Relaxed structures from a DFT study of the aqueous equilibrium [YF2(H2O)6]⁺ ⇌ [YF2(OH)(H2O)5] + H⁺

They can include metastable forms and fragments. Learned potentials proposed many of the starting structures.

A dissolved species (2 F, 12 H, 6 O and 1 Y atoms, charge +1, singlet), relaxed in B3LYP-D4 in a continuum of water:
21
pbc="F F F"
Y -0.459 -0.242 0.166
F -1.159 -2.135 -0.502
F -2.095 0.431 1.342
O 1.355 0.881 1.381
O -0.341 -1.46 2.315
O -2.099 0.212 -1.641
O 1.572 -1.711 0.225
O -0.515 2.231 -0.206
O 0.91 0.249 -1.821
H 1.166 1.804 1.611
H 0.531 -1.758 2.618
H -0.082 2.593 -0.995
H -2.17 -0.519 -2.275
H 1.467 -0.471 -2.156
H 1.483 -2.505 -0.325
H -1.982 1.011 -2.179
H 1.687 0.467 2.192
H -1.401 2.628 -0.196
H -0.735 -0.99 3.067
H 2.423 -1.319 -0.026
H 0.443 0.601 -2.595

A dissolved species (2 F, 10 H, 5 O and 1 Y atoms, charge +1, singlet), relaxed in B3LYP-D4 in a continuum of water:
18
pbc="F F F"
Y -0.012 0.105 -0.72
F -0.982 -0.978 -2.261
F 0.671 1.62 -2.012
O 2.197 0.433 0.309
O 1.373 -1.837 -1.097
O -0.351 1.815 1.021
O -0.474 -1.236 1.258
O -2.335 0.771 -0.61
H -2.784 1.028 0.211
H 2.46 1.339 0.538
H 0.946 -2.631 -1.454
H -0.889 2.596 0.813
H -0.616 -2.189 1.141
H 2.417 -0.104 1.086
H -1.158 -0.944 1.881
H 0.446 2.158 1.455
H 2.047 -2.148 -0.471
H -2.956 0.203 -1.091

A dissolved species (2 F, 8 H, 4 O and 1 Y atoms, charge +1, singlet), relaxed in B3LYP-D4 in a continuum of water:
15
pbc="F F F"
Y -0.508 -0.578 -0.15
F -0.316 -2.087 -1.589
F -2.337 -0.966 0.795
O -1.45 0.767 -1.866
O 1.789 0.015 -0.565
O 0.481 -1.789 1.641
O -0.379 1.562 0.953
H 0.427 2.1 0.894
H 0.019 -1.935 2.482
H 2.221 -0.226 -1.401
H -1.489 1.735 -1.801
H 2.166 0.871 -0.305
H -1.341 0.561 -2.808
H 1.423 -1.701 1.86
H -0.707 1.673 1.86

A dissolved species (2 F, 14 H, 7 O and 1 Y atoms, charge +1, singlet), relaxed in B3LYP-D4 in a continuum of water:
24
pbc="F F F"
Y -0.005 -0.145 0.009
F 0.307 0.005 -2.171
F -0.07 -1.77 1.468
O -1.922 0.17 1.52
O 1.36 0.454 1.973
O -0.241 2.301 0.344
O 1.878 -1.685 -0.366
O -1.33 -2.011 -0.895
O 2.092 1.235 -0.72
O -2.014 0.838 -1.243
H -2.167 1.059 1.821
H -1.747 -0.347 2.323
H 1.352 1.363 2.312
H 1.072 -0.11 2.708
H -0.97 2.635 -0.203
H 0.562 2.727 0.001
H 2.115 -1.931 -1.273
H 1.662 -2.514 0.091
H -1.109 -2.813 -0.395
H -1.214 -2.237 -1.831
H 1.9 0.965 -1.638
H 2.944 0.827 -0.501
H -1.623 0.669 -2.119
H -2.831 0.315 -1.217

A dissolved species (2 F, 10 H, 5 O and 1 Y atoms, charge +1, singlet), relaxed in B3LYP-D4 in a continuum of water:
18
pbc="F F F"
Y 0.29 0.507 -0.181
F 2.319 1.058 -0.23
F -0.688 2.314 -0.703
O 0.973 -1.003 1.653
O 0.718 -1.73 -1.035
O -0.119 1.651 1.914
O -1.849 -0.538 0.288
O 0.157 0.528 -2.594
H 0.408 1.481 2.711
H -2.66 -0.006 0.32
H 0.219 -0.215 -3.213
H 0.201 -2.121 -1.756
H 0.274 -1.242 2.283
H -2.09 -1.361 -0.167
H 0.803 -2.42 -0.358
H -0.425 1.186 -3.005
H 1.716 -0.7 2.2
H -0.248 2.612 1.873

A dissolved species with 12 outer waters (2 F, 36 H, 18 O and 1 Y atoms, charge +1, singlet), relaxed in B3LYP-D4 in a continuum of water:
57
pbc="F F F"
Y -0.598 -0.05 0.053
F -1.055 -2.177 -0.313
F -1.954 1.041 1.415
O 0.976 1.515 1.145
O -0.479 -1.15 2.238
O -2.766 -0.092 -1.041
O 1.679 -1.07 0.054
O -0.651 2.181 -1.069
O -0.02 -0.242 -2.289
H 0.601 2.419 1.23
H 0.404 -1.506 2.482
H -0.509 2.926 -0.44
H -2.822 -0.728 -1.784
H 0.102 -1.067 -2.814
H 1.699 -1.897 -0.485
H -3.105 0.775 -1.358
H 1.309 1.282 2.05
H -1.542 2.352 -1.452
H -0.717 -0.546 2.974
H 2.332 -0.44 -0.325
H 0.609 0.427 -2.638
O 0.184 -2.614 -3.658
H 0.621 -3.07 -2.896
H 0.802 -2.674 -4.401
O 1.09 -3.406 -1.232
H 1.31 -4.298 -0.875
H 0.227 -3.139 -0.832
O -0.326 3.963 1.01
H -1.301 3.998 1.152
H -0.027 4.876 0.884
O -3.331 2.55 -1.566
H -3.842 3.07 -2.204
H -3.428 2.99 -0.689
O 1.529 2.006 -2.828
H 2.213 1.799 -2.153
H 0.769 2.308 -2.287
O 2.205 -1.667 2.655
H 2.221 -1.529 1.676
H 2.714 -2.471 2.836
O -2.501 -2.489 -2.527
H -1.786 -2.516 -3.189
H -2.002 -2.519 -1.676
O -1.04 1.029 3.955
H -0.074 1.174 3.922
H -1.37 1.249 3.056
O -3.015 3.38 1.035
H -3.693 3.589 1.694
H -2.696 2.46 1.245
O 1.814 0.857 3.639
H 2.602 1.32 3.96
H 2.096 -0.069 3.452
O 1.788 -5.922 -0.317
H 1.022 -6.471 -0.085
H 2.32 -5.895 0.495
O 3.054 1.209 -0.63
H 3.936 1.464 -0.323
H 2.421 1.506 0.067

A dissolved species with 12 outer waters (2 F, 38 H, 19 O and 1 Y atoms, charge +1, singlet), relaxed in B3LYP-D4 in a continuum of water:
60
pbc="F F F"
Y 0.249 -0.468 -0.035
F 0.75 -0.568 -2.23
F -0.491 -1.997 1.486
O -1.293 0.578 1.622
O 1.515 0.24 1.979
O 0.166 1.856 -0.62
O 1.991 -2.192 0.105
O -0.73 -2.589 -1.192
O 2.622 0.515 -0.568
O -1.938 0.068 -1.137
H -1.481 1.54 1.691
H -2.123 0.102 1.806
H 1.358 1.203 2.174
H 1.194 -0.249 2.774
H -0.681 2.344 -0.618
H 0.882 2.498 -0.43
H 2.421 -2.31 -0.776
H 1.633 -3.074 0.333
H -0.386 -3.415 -0.796
H -0.379 -2.555 -2.096
H 2.858 0.257 -1.472
H 3.332 0.166 0.02
H -1.823 0.176 -2.108
H -2.604 -0.654 -1.027
O 4.203 -0.16 1.567
H 3.281 -0.072 1.907
H 4.413 -1.102 1.654
O -1.599 3.328 1.729
H -1.984 3.358 0.823
H -2.26 3.72 2.319
O -2.498 2.809 -0.811
H -2.559 1.83 -0.846
H -2.313 3.072 -1.746
O 2.806 -2.206 -2.534
H 2.011 -1.625 -2.609
H 2.584 -3.015 -3.017
O -3.074 -1.642 1.919
H -2.128 -1.921 1.864
H -3.433 -2.063 2.714
O 2.517 3.188 -0.006
H 2.796 2.284 -0.283
H 2.943 3.81 -0.614
O -1.053 0.563 -3.711
H -0.262 0.133 -3.291
H -1.272 0.034 -4.492
O -3.487 -2.169 -0.769
H -2.612 -2.567 -0.957
H -3.502 -2.084 0.211
O 0.321 -4.358 0.686
H -0.1 -3.655 1.232
H 0.234 -5.19 1.173
O 1.135 2.903 2.408
H 0.205 3.11 2.175
H 1.656 3.192 1.631
O -1.817 3.207 -3.456
H -1.052 3.789 -3.572
H -1.471 2.296 -3.607
O 0.496 -1.457 3.887
H -0.181 -1.054 4.453
H 0.011 -1.761 3.084

A dissolved species (2 F, 7 H, 4 O and 1 Y atoms, singlet), relaxed in B3LYP-D4 in a continuum of water:
14
pbc="F F F"
Y -0.424 0.62 -0.661
F -2.463 0.337 -1.166
F 0.396 1.249 -2.511
O -0.927 -0.673 1.366
O -0.465 2.516 0.365
O 0.023 -1.687 -1.405
O 1.811 0.207 0.236
H 0.047 -2.385 -0.731
H -0.317 -0.581 2.116
H -0.86 2.791 1.203
H 2.09 -0.699 0.441
H 0.787 -1.855 -1.979
H -1.817 -0.59 1.746
H 2.119 0.75 0.979

A dissolved species (2 F, 9 H, 5 O and 1 Y atoms, singlet), relaxed in B3LYP-D4 in a continuum of water:
17
pbc="F F F"
Y -0.528 0.03 -0.137
F -0.725 1.52 -1.68
F -2.529 -0.737 -0.129
O -0.58 -1.691 -1.883
O 0.97 1.749 0.878
O -1.779 1.406 1.457
O 0.307 -1.353 1.338
O 1.754 -0.104 -1.159
H 1.175 -1.463 1.744
H 1.016 1.781 1.847
H -1.294 -2.339 -1.776
H -1.373 1.799 2.245
H 1.801 -0.093 -2.128
H 1.881 1.594 0.583
H -2.596 0.981 1.762
H 2.278 -0.875 -0.888
H 0.22 -2.206 -2.073

A dissolved species (2 F, 5 H, 3 O and 1 Y atoms, singlet), relaxed in B3LYP-D4 in a continuum of water:
11
pbc="F F F"
Y 0.016 -0.128 0.201
F 0.356 -1.877 1.332
F -0.471 1.695 1.136
O 0.18 -0.241 -1.932
O -2.308 -0.746 0.095
O 2.369 0.347 0.371
H 0.059 0.473 -2.571
H -2.876 -0.279 -0.539
H 2.74 0.571 1.241
H -2.822 -0.799 0.917
H 2.756 0.985 -0.25

A dissolved species (2 F, 9 H, 5 O and 1 Y atoms, singlet), relaxed in B3LYP-D4 in a continuum of water:
17
pbc="F F F"
Y 0.334 0.226 -0.315
F 1.299 1.895 0.604
F 1.613 -0.801 -1.674
O -0.508 -2.106 -0.064
O -1.035 0.187 1.76
O 1.728 -0.879 1.417
O 0.421 1.905 -2.194
O -1.659 0.611 -1.197
H 0.636 2.807 -1.912
H -1.329 -2.171 0.45
H 1.95 -1.812 1.274
H -1.765 0.826 1.784
H -2.453 0.121 -0.946
H -0.556 0.312 2.594
H 2.571 -0.441 1.614
H -0.696 -2.568 -0.897
H -0.551 1.887 -2.297

A dissolved species with 12 outer waters (2 F, 31 H, 16 O and 1 Y atoms, singlet), relaxed in B3LYP-D4 in a continuum of water:
50
pbc="F F F"
Y -0.664 0.372 -1.564
F -2.74 0.451 -2.125
F 0.104 1.252 -3.372
O -1.25 -0.874 0.401
O -0.599 2.22 -0.341
O -0.477 -1.774 -2.67
O 1.567 -0.108 -0.951
H -0.596 -2.492 -2.009
H -0.658 -0.761 1.202
H -0.417 3.064 -0.778
H 1.822 -1.061 -0.882
H 0.421 -1.952 -3.058
H -2.187 -0.826 0.737
H 2.117 0.366 -0.285
O -4.861 0.821 -0.646
H -4.097 0.701 -1.27
H -5.625 0.433 -1.098
O -2.61 2.674 1.445
H -2.11 2.975 2.227
H -1.909 2.502 0.764
O 2.884 -1.59 1.843
H 3.146 -0.668 1.61
H 3.504 -1.88 2.528
O 3.076 1.033 1.038
H 3.809 1.639 0.852
H 2.364 1.568 1.469
O 0.33 -0.538 2.513
H 1.185 -0.993 2.356
H 0.526 0.422 2.374
O 2.073 -2.259 -3.497
H 2.319 -1.33 -3.73
H 2.386 -2.396 -2.584
O 0.78 2.101 1.912
H 0.301 2.652 2.566
H 0.261 2.177 1.053
O -0.915 3.505 3.65
H -0.813 4.453 3.831
H -1.068 3.099 4.518
O -3.777 -0.726 1.317
H -4.262 -0.189 0.637
H -4.208 -1.594 1.309
O 2.23 -2.747 -0.6
H 2.551 -2.505 0.298
H 1.323 -3.099 -0.467
O -0.489 -3.373 -0.418
H -1.015 -4.125 -0.108
H -0.867 -2.566 0.01
O 2.431 0.361 -4.271
H 3.125 0.843 -3.798
H 1.579 0.743 -3.936

A dissolved species with 12 outer waters (2 F, 33 H, 17 O and 1 Y atoms, singlet), relaxed in B3LYP-D4 in a continuum of water:
53
pbc="F F F"
Y 0.418 1.084 -0.586
F 1.368 2.498 0.83
F 2.175 0.402 -1.618
O -0.288 -1.168 -0.979
O -1.396 1.426 1.059
O 1.274 -0.329 1.286
O 0.933 3.04 -1.972
O -1.455 1.419 -1.854
H 1.648 3.598 -1.591
H -1.023 -1.523 -0.427
H 1.66 -1.216 1.067
H -2.249 1.138 0.652
H -1.38 1.121 -2.772
H -1.296 0.853 1.854
H 1.928 0.133 1.861
H 0.01 -1.884 -1.586
H 0.121 3.602 -1.958
O -1.62 4.072 -1.741
H -1.69 3.075 -1.817
H -1.664 4.233 -0.773
O -2.392 -1.819 0.692
H -1.995 -1.46 1.516
H -2.926 -1.086 0.309
O -0.968 -0.647 2.778
H -0.853 -0.77 3.731
H -0.064 -0.642 2.374
O 0.617 -3.251 -2.518
H 0.135 -3.6 -3.283
H 0.559 -3.941 -1.803
O 2.293 -2.768 0.645
H 2.681 -2.552 -0.248
H 3.041 -3.034 1.201
O 2.834 4.319 -0.394
H 2.577 5.217 -0.135
H 2.339 3.72 0.215
O -3.411 0.448 -0.499
H -4.245 0.91 -0.662
H -2.723 0.816 -1.16
O 3.055 -2.067 -1.848
H 2.771 -1.119 -1.793
H 2.295 -2.514 -2.276
O -2.055 -4.521 0.422
H -2.31 -4.928 1.264
H -2.255 -3.561 0.53
O 2.87 1.419 2.691
H 2.338 1.991 2.085
H 2.537 1.609 3.581
O 0.592 -4.8 -0.313
H -0.327 -4.691 0.032
H 1.143 -4.14 0.164
O -1.612 4.209 1.091
H -1.55 3.232 1.195
H -2.466 4.448 1.482

A dissolved species with 12 outer waters (2 F, 37 H, 19 O and 1 Y atoms, singlet), relaxed in B3LYP-D4 in a continuum of water:
59
pbc="F F F"
Y 0.619 0.044 -0.855
F 2.786 0.201 -1.352
F -1.294 1.225 -0.914
O 1.83 -1.429 0.725
O -2.085 -0.53 -3.817
O 1.265 2.467 -0.763
O -1.094 -1.587 -0.173
O 0.294 0.432 -3.081
O 0.368 0.943 1.433
O 1.064 -2.166 -1.967
H 2.669 -1.069 1.081
H 1.368 -1.925 1.427
H -2.736 -0.122 -3.21
H -1.202 -0.124 -3.554
H 1.233 2.782 -1.704
H 0.597 3 -0.305
H -1.962 -1.244 0.182
H -1.344 -2.148 -0.946
H 0.903 -0.079 -3.633
H 0.047 0.338 2.151
H -0.269 1.696 1.449
H 0.26 -2.535 -2.392
H 1.742 -2.05 -2.667
O -1.527 -2.835 -2.577
H -1.832 -2.053 -3.118
H -2.043 -3.602 -2.863
O -0.514 -0.534 3.539
H 0.278 -0.354 4.103
H -0.415 -1.448 3.186
O 4.189 0.058 0.945
H 3.778 0.725 1.537
H 3.783 0.219 0.061
O 1.039 2.901 -3.428
H 0.272 3.441 -3.669
H 0.697 1.944 -3.38
O -2.817 0.809 2.895
H -3.428 0.902 3.642
H -2.021 0.344 3.249
O 2.683 1.645 2.692
H 2.783 2.605 2.782
H 1.842 1.508 2.185
O -3.659 0.599 -1.702
H -4.187 1.394 -1.867
H -2.759 0.924 -1.42
O -3.498 -0.792 0.729
H -3.757 -0.235 -0.037
H -3.347 -0.175 1.481
O -1.699 2.749 1.207
H -2.223 2.185 1.816
H -1.699 2.258 0.351
O -0.165 -2.818 2.094
H -0.59 -2.55 1.243
H -0.341 -3.763 2.209
O 1.815 0.116 4.844
H 2.189 0.728 4.166
H 1.719 0.652 5.646
O 3.192 -1.253 -3.504
H 4.016 -1.758 -3.44
H 3.185 -0.656 -2.713
